Relaxed structures from a DFT study of atomic N adsorbed on bare Pt(111)

They can include metastable forms and reference structures, such as a clean host or a free molecule. Learned potentials proposed many of the starting structures, and made any amorphous part.

A slab (NPt64), relaxed in rev-vdW-DF2 with the first 32 atoms held:
65
Lattice="11.1835 0 0 -5.5917 9.6852 0 0 0 24.1752" pbc="T T F"
Pt 0 1.615 5.037
Pt 2.796 1.615 5.037
Pt 5.591 1.615 5.037
Pt 8.388 1.615 5.037
Pt -1.398 4.035 5.037
Pt 1.398 4.035 5.037
Pt 4.193 4.035 5.037
Pt 6.99 4.035 5.037
Pt -2.796 6.457 5.037
Pt 0 6.457 5.037
Pt 2.796 6.457 5.037
Pt 5.592 6.457 5.037
Pt -4.193 8.878 5.037
Pt -1.398 8.878 5.037
Pt 1.398 8.878 5.037
Pt 4.193 8.878 5.037
Pt 1.398 0.807 7.319
Pt 4.193 0.807 7.319
Pt 6.99 0.807 7.319
Pt 9.786 0.807 7.319
Pt 0 3.228 7.319
Pt 2.796 3.228 7.319
Pt 5.592 3.228 7.319
Pt 8.388 3.228 7.319
Pt -1.398 5.65 7.319
Pt 1.398 5.65 7.319
Pt 4.193 5.65 7.319
Pt 6.99 5.65 7.319
Pt -2.796 8.07 7.319
Pt 0 8.07 7.319
Pt 2.796 8.07 7.319
Pt 5.592 8.07 7.319
Pt -1.398 2.446 9.608
Pt 1.394 2.42 9.571
Pt 4.193 2.421 9.581
Pt 6.993 2.42 9.571
Pt -2.789 4.846 9.6
Pt -0.008 4.846 9.6
Pt 2.794 4.846 9.572
Pt 5.592 4.846 9.571
Pt -4.173 7.251 9.608
Pt -1.398 7.256 9.6
Pt 1.376 7.251 9.607
Pt 4.194 7.264 9.57
Pt -2.799 9.682 9.571
Pt 0.002 9.682 9.571
Pt 2.796 9.684 9.569
Pt 5.591 9.684 9.57
Pt 0.004 1.595 11.877
Pt 2.793 1.613 11.877
Pt 5.593 1.613 11.877
Pt 8.382 1.595 11.877
Pt 1.448 4.005 11.853
Pt 4.193 4.036 11.877
Pt 6.938 4.005 11.853
Pt 2.814 6.46 11.877
Pt 5.572 6.46 11.878
Pt -4.208 8.891 11.878
Pt -1.399 8.936 11.853
Pt 1.41 8.891 11.877
Pt 4.193 8.877 11.873
Pt -1.398 3.937 11.984
Pt -2.88 6.504 11.985
Pt 0.084 6.504 11.983
N -1.398 5.648 12.896

A slab (NPt64), relaxed in vdW-DF2 with the first 32 atoms held:
65
Lattice="11.6431 0 0 -5.8215 10.0832 0 0 0 25.1688" pbc="T T F"
Pt 0 1.681 5.244
Pt 2.911 1.681 5.244
Pt 5.821 1.681 5.244
Pt 8.732 1.681 5.244
Pt -1.456 4.201 5.244
Pt 1.456 4.201 5.244
Pt 4.366 4.201 5.244
Pt 7.277 4.201 5.244
Pt -2.911 6.722 5.244
Pt 0 6.722 5.244
Pt 2.911 6.722 5.244
Pt 5.821 6.722 5.244
Pt -4.366 9.243 5.244
Pt -1.456 9.243 5.244
Pt 1.456 9.243 5.244
Pt 4.366 9.243 5.244
Pt 1.456 0.84 7.62
Pt 4.366 0.84 7.62
Pt 7.277 0.84 7.62
Pt 10.188 0.84 7.62
Pt 0 3.361 7.62
Pt 2.911 3.361 7.62
Pt 5.821 3.361 7.62
Pt 8.732 3.361 7.62
Pt -1.456 5.882 7.62
Pt 1.456 5.882 7.62
Pt 4.366 5.882 7.62
Pt 7.277 5.882 7.62
Pt -2.911 8.402 7.62
Pt 0 8.402 7.62
Pt 2.911 8.402 7.62
Pt 5.821 8.402 7.62
Pt 1.448 2.52 9.959
Pt 4.366 2.52 9.972
Pt 7.284 2.52 9.959
Pt -1.456 2.555 10.013
Pt -2.899 5.048 10.002
Pt -0.013 5.048 10.002
Pt 2.906 5.047 9.96
Pt 5.825 5.047 9.959
Pt -4.336 7.545 10.013
Pt -1.456 7.549 10.002
Pt 1.425 7.545 10.012
Pt 4.367 7.563 9.961
Pt -2.915 10.077 9.959
Pt 0.003 10.077 9.959
Pt 2.911 10.082 9.96
Pt 5.82 10.082 9.961
Pt 1.517 4.164 12.338
Pt 7.214 4.164 12.338
Pt -1.457 9.314 12.338
Pt 0.002 1.649 12.377
Pt 8.728 1.649 12.377
Pt 2.903 1.677 12.368
Pt 5.827 1.677 12.368
Pt 4.366 4.207 12.368
Pt 2.938 6.733 12.377
Pt 5.792 6.733 12.379
Pt 4.366 9.242 12.375
Pt -4.392 9.261 12.379
Pt 1.48 9.261 12.377
Pt -1.456 4.049 12.519
Pt -3.042 6.797 12.52
Pt 0.131 6.797 12.518
N -1.456 5.88 13.225

A slab (NPt64), relaxed in RPBE with the first 32 atoms held:
65
Lattice="11.2922 0 0 -5.6461 9.7794 0 0 0 24.4104" pbc="T T F"
Pt 0 1.63 5.085
Pt 2.824 1.63 5.085
Pt 5.646 1.63 5.085
Pt 8.469 1.63 5.085
Pt -1.412 4.074 5.085
Pt 1.412 4.074 5.085
Pt 4.234 4.074 5.085
Pt 7.058 4.074 5.085
Pt -2.824 6.52 5.085
Pt 0 6.52 5.085
Pt 2.823 6.52 5.085
Pt 5.646 6.52 5.085
Pt -4.234 8.965 5.085
Pt -1.412 8.965 5.085
Pt 1.412 8.965 5.085
Pt 4.234 8.965 5.085
Pt 1.412 0.815 7.39
Pt 4.234 0.815 7.39
Pt 7.058 0.815 7.39
Pt 9.881 0.815 7.39
Pt 0 3.26 7.39
Pt 2.823 3.26 7.39
Pt 5.646 3.26 7.39
Pt 8.469 3.26 7.39
Pt -1.412 5.705 7.39
Pt 1.412 5.705 7.39
Pt 4.234 5.705 7.39
Pt 7.058 5.705 7.39
Pt -2.824 8.149 7.39
Pt 0 8.149 7.39
Pt 2.823 8.149 7.39
Pt 5.646 8.149 7.39
Pt 1.407 2.443 9.662
Pt 4.234 2.444 9.673
Pt 7.061 2.443 9.662
Pt -1.412 2.474 9.704
Pt -2.817 4.893 9.692
Pt -0.008 4.893 9.692
Pt 2.822 4.894 9.663
Pt 5.647 4.894 9.662
Pt -4.209 7.319 9.704
Pt -1.412 7.327 9.692
Pt 1.386 7.319 9.703
Pt 4.235 7.335 9.662
Pt -2.827 9.776 9.662
Pt 0.003 9.776 9.662
Pt 2.823 9.778 9.661
Pt 5.645 9.778 9.662
Pt 0.002 1.613 11.993
Pt 2.819 1.628 11.992
Pt 5.649 1.628 11.992
Pt 8.466 1.613 11.993
Pt 1.469 4.04 11.966
Pt 6.999 4.04 11.966
Pt 4.234 4.077 11.992
Pt 2.837 6.523 11.993
Pt 5.63 6.523 11.994
Pt -4.247 8.974 11.994
Pt -1.413 9.031 11.966
Pt 1.423 8.974 11.993
Pt 4.234 8.964 11.988
Pt -1.412 3.987 12.114
Pt -2.898 6.562 12.115
Pt 0.074 6.562 12.113
N -1.412 5.703 13.037
